Relaxed point defects in Al2Ge2O7 (C2/c)

Each is one defect in a periodic cell, named by the atoms that it adds and removes. Nearby atoms may have rearranged, and its site needn't be the most stable one. Unless it was free, the lattice is the bulk crystal's, which may come from another functional.

One interstitial Mg atom (Al16Ge16MgO56, charge +2), loosely relaxed in r2SCAN:
89
Lattice="-3.7431 0 -9.1062 7.1591 -7.7425 0.0108 -7.1591 -7.7425 -0.0108" pbc="T T T"
Al -1.498 -10.98 -8.955
Al 2.105 -7.149 -8.926
Al -1.45 -3.304 -8.939
Al -5.121 -7.168 -8.839
O -2.718 -12.022 -8.298
O -3.353 -14.814 -8.223
O -6.943 -10.987 -8.215
O 0.993 -8.273 -8.223
O -3.412 -7.057 -8.166
O 0.123 -11.006 -8.133
O -6.301 -8.241 -7.972
O -2.593 -4.252 -8.03
O -2.07 -9.448 -7.933
O -5.694 -5.616 -7.895
O 1.502 -5.629 -7.942
O -2.073 -1.699 -7.91
Ge -2.711 -13.408 -7.32
Ge -6.091 -9.824 -7.2
Ge 0.867 -9.666 -7.235
Ge -2.626 -5.782 -7.207
O -4.521 -10.389 -6.786
Mg -8.225 -8.095 -6.8
O -1.032 -6.434 -6.844
O -8.196 -6.191 -6.835
O -4.729 -2.663 -6.841
Ge -3.146 -2.11 -6.47
Ge -2.946 -9.664 -6.404
Ge 0.555 -5.791 -6.434
Ge -6.522 -5.669 -6.335
O -3.533 -13.369 -5.756
O -7.156 -9.444 -5.744
O -0.017 -9.45 -5.709
O 4.22 -8.26 -5.682
O -3.564 -5.626 -5.695
O 0.513 -4.29 -5.568
O -2.208 -11.005 -5.503
O 1.344 -7.079 -5.494
O -3.053 -8.258 -5.432
O -5.871 -7.073 -5.434
O -2.29 -3.239 -5.419
O 0.628 -12.032 -5.336
Al 3.046 -7.18 -4.809
Al -0.584 -10.981 -4.685
Al -4.17 -7.147 -4.716
Al -0.619 -3.304 -4.695
Al -3.169 -12.221 -4.381
Al 0.424 -8.314 -4.359
Al -6.73 -8.36 -4.262
Al -3.19 -4.513 -4.297
O 2.14 -8.444 -3.755
O -4.297 -11.108 -3.671
O -7.957 -7.245 -3.747
O -1.516 -12.248 -3.617
O -5.087 -8.377 -3.58
O -0.654 -7.227 -3.558
O -1.512 -4.526 -3.594
O -4.318 -3.42 -3.584
O 3.348 -6.007 -3.426
O -0.226 -2.136 -3.365
O -0.203 -9.829 -3.349
O -3.779 -6.032 -3.344
Ge -0.77 -13.585 -2.709
Ge -4.293 -9.704 -2.682
Ge 2.821 -9.692 -2.684
Ge -0.734 -5.798 -2.61
O 0.835 -13.037 -2.273
O 4.414 -9.038 -2.315
O -2.737 -9.038 -2.242
O 0.834 -5.086 -2.246
Ge 2.409 -5.806 -1.921
Ge -1.195 -1.961 -1.862
Ge -1.15 -9.691 -1.848
Ge -4.718 -5.838 -1.843
O -1.704 -13.773 -1.202
O -5.253 -9.881 -1.176
O 1.869 -9.83 -1.186
O -1.685 -6.001 -1.112
O 2.34 -7.248 -0.993
O -0.393 -0.632 -0.973
O -1.175 -11.149 -0.939
O -3.982 -4.508 -0.919
O 3.18 -4.539 -0.922
O -1.198 -3.355 -0.861
O -0.471 -8.433 -0.786
O -4.688 -7.247 -0.831
Al -5.908 -8.357 -0.297
Al -2.296 -12.257 -0.239
Al 1.246 -8.308 -0.177
Al -2.328 -4.473 -0.162

One interstitial Mg atom (Al16Ge16MgO56), loosely relaxed in r2SCAN:
89
Lattice="-3.7431 0 -9.1062 7.1591 -7.7425 0.0108 -7.1591 -7.7425 -0.0108" pbc="T T T"
Al -4.898 -7.145 -9.015
Al 2.114 -7.107 -8.994
Al -1.421 -11.031 -8.935
Al -1.437 -3.247 -8.948
O -5.943 -8.441 -8.263
O -3.364 -14.807 -8.208
O -2.585 -12.059 -8.186
O -6.957 -11.031 -8.194
O 0.256 -10.976 -8.244
O 1.033 -8.234 -8.168
O -3.304 -7.076 -8.206
O -5.878 -5.865 -8.17
O -2.563 -4.332 -8.189
Mg -7.366 -7.182 -8.028
O 1.501 -5.62 -7.98
O -2.026 -9.483 -7.927
O -1.996 -1.655 -7.948
Ge 1.009 -9.699 -7.26
Ge -2.661 -13.472 -7.208
Ge -6.055 -9.864 -7.227
Ge -2.547 -5.78 -7.25
O -0.989 -6.473 -6.861
O -4.537 -2.587 -6.922
O -4.498 -10.496 -6.807
O -8.199 -6.184 -6.668
Ge 0.6 -5.832 -6.462
Ge -2.987 -1.91 -6.458
Ge -2.953 -9.738 -6.426
Ge -6.35 -5.259 -6.079
O -7.037 -9.461 -5.788
O -3.636 -13.318 -5.73
O 0.156 -9.674 -5.668
O -3.472 -5.629 -5.729
O -2.191 -11.033 -5.468
O -3.108 -8.32 -5.46
O 4.133 -8.219 -5.499
O 1.347 -7.158 -5.535
O -5.841 -7.016 -5.509
O 0.546 -4.369 -5.541
O -2.211 -3.203 -5.517
Al -4.196 -7.143 -4.777
Al 2.991 -7.139 -4.761
Al -0.543 -3.242 -4.784
Al -0.665 -11.04 -4.503
Al 0.428 -8.374 -4.393
Al -6.786 -8.222 -4.415
Al -3.136 -4.458 -4.379
O 0.279 -12.517 -4.262
Al -3.279 -12.172 -4.339
O -4.442 -11 -3.792
O -0.696 -7.19 -3.805
O -1.473 -4.478 -3.676
O -4.286 -3.36 -3.688
O 2.078 -8.381 -3.635
O -5.134 -8.275 -3.56
O -7.98 -7.227 -3.645
O -3.814 -5.99 -3.393
O 3.288 -5.974 -3.418
O -0.221 -2.073 -3.443
O -1.832 -12.015 -3.286
O -0.249 -9.78 -3.322
Ge -0.695 -13.415 -2.846
Ge -0.68 -5.804 -2.79
Ge -4.354 -9.651 -2.733
Ge 2.858 -9.681 -2.703
O 4.429 -9.035 -2.286
O 0.873 -5.165 -2.283
O -2.765 -9.044 -2.244
Ge 2.457 -5.808 -1.867
Ge -1.144 -1.939 -1.924
O 0.769 -13.349 -1.789
Ge -1.171 -9.661 -1.81
Ge -4.685 -5.885 -1.841
O -1.69 -13.709 -1.259
O -1.607 -6.032 -1.304
O 1.959 -9.868 -1.173
O -5.268 -9.836 -1.201
O -0.276 -8.345 -0.992
O -3.932 -4.531 -0.972
O 3.205 -4.454 -0.985
O -1.15 -3.39 -0.99
O 2.49 -7.226 -0.899
O -0.391 -0.652 -0.946
O -1.118 -11.011 -0.751
O -4.552 -7.258 -0.682
Al -2.265 -12.245 -0.289
Al -5.925 -8.328 -0.256
Al -2.257 -4.526 -0.263
Al 1.37 -8.345 -0.196

One interstitial Mg atom (Al16Ge16MgO56, charge +1, atomic moments summing to 0.8 μB), loosely relaxed in r2SCAN:
89
Lattice="-3.7431 0 -9.1062 7.1591 -7.7425 0.0108 -7.1591 -7.7425 -0.0108" pbc="T T T"
Al -4.89 -7.17 -8.971
Al 2.081 -7.122 -8.978
Al -1.422 -3.249 -8.952
Al -1.421 -11.024 -8.91
O -3.383 -14.818 -8.224
O -2.574 -12.085 -8.188
O -6.951 -11.035 -8.182
O -5.943 -8.458 -8.245
O 0.999 -8.26 -8.195
O -3.301 -7.066 -8.179
O -2.558 -4.307 -8.172
O 0.245 -11.032 -8.149
Mg -7.48 -7.346 -8.142
O -5.929 -5.884 -8.099
O 1.49 -5.633 -7.971
O -1.97 -1.615 -7.951
O -2.021 -9.482 -7.915
Ge -2.681 -13.493 -7.222
Ge -6.048 -9.886 -7.198
Ge 1.014 -9.695 -7.249
Ge -2.549 -5.757 -7.234
O -4.533 -2.589 -6.911
O -4.482 -10.496 -6.795
O -1.001 -6.455 -6.813
O -8.189 -6.272 -6.738
Ge -2.976 -1.906 -6.459
Ge -2.947 -9.717 -6.412
Ge 0.594 -5.814 -6.443
Ge -6.486 -5.495 -6.205
O -7.045 -9.471 -5.776
O -3.597 -13.327 -5.721
O 0.159 -9.63 -5.669
O -3.512 -5.607 -5.734
O -2.181 -11.019 -5.472
O 4.133 -8.202 -5.52
O -5.826 -7.074 -5.531
O 1.345 -7.131 -5.512
O 0.565 -4.341 -5.539
O -2.215 -3.197 -5.501
O -3.081 -8.305 -5.44
Al -4.178 -7.135 -4.772
Al -0.55 -3.253 -4.766
Al 2.997 -7.138 -4.744
O 0.322 -12.468 -4.589
Al -0.63 -10.999 -4.563
Al -6.762 -8.272 -4.396
Al 0.426 -8.348 -4.374
Al -3.147 -4.45 -4.375
Al -3.237 -12.171 -4.346
O -4.379 -11 -3.765
O -7.927 -7.197 -3.686
O -0.706 -7.2 -3.735
O -1.482 -4.484 -3.655
O -4.306 -3.378 -3.658
O 2.081 -8.373 -3.629
O -5.119 -8.283 -3.563
O -3.804 -5.988 -3.391
O 3.315 -5.963 -3.407
O -0.219 -2.083 -3.425
O -1.726 -12.052 -3.348
O -0.229 -9.791 -3.32
Ge -0.724 -13.448 -2.802
Ge 2.847 -9.682 -2.701
Ge -4.326 -9.642 -2.718
Ge -0.692 -5.799 -2.741
O 4.432 -9.025 -2.346
O 0.868 -5.146 -2.271
O -2.752 -9.031 -2.194
O 0.79 -13.069 -1.953
Ge -4.712 -5.823 -1.875
Ge 2.454 -5.792 -1.868
Ge -1.173 -1.957 -1.924
Ge -1.145 -9.657 -1.803
O -1.675 -13.715 -1.242
O -5.276 -9.843 -1.204
O -1.595 -6.019 -1.224
O 1.99 -9.853 -1.15
O -0.261 -8.346 -0.967
O 3.221 -4.446 -0.987
O -0.428 -0.64 -0.975
O 2.499 -7.199 -0.882
O -3.932 -4.533 -0.942
O -1.185 -3.37 -0.938
O -1.118 -11.019 -0.759
O -4.66 -7.235 -0.767
Al -2.261 -12.237 -0.268
Al -5.975 -8.357 -0.292
Al 1.391 -8.331 -0.181
Al -2.273 -4.529 -0.224
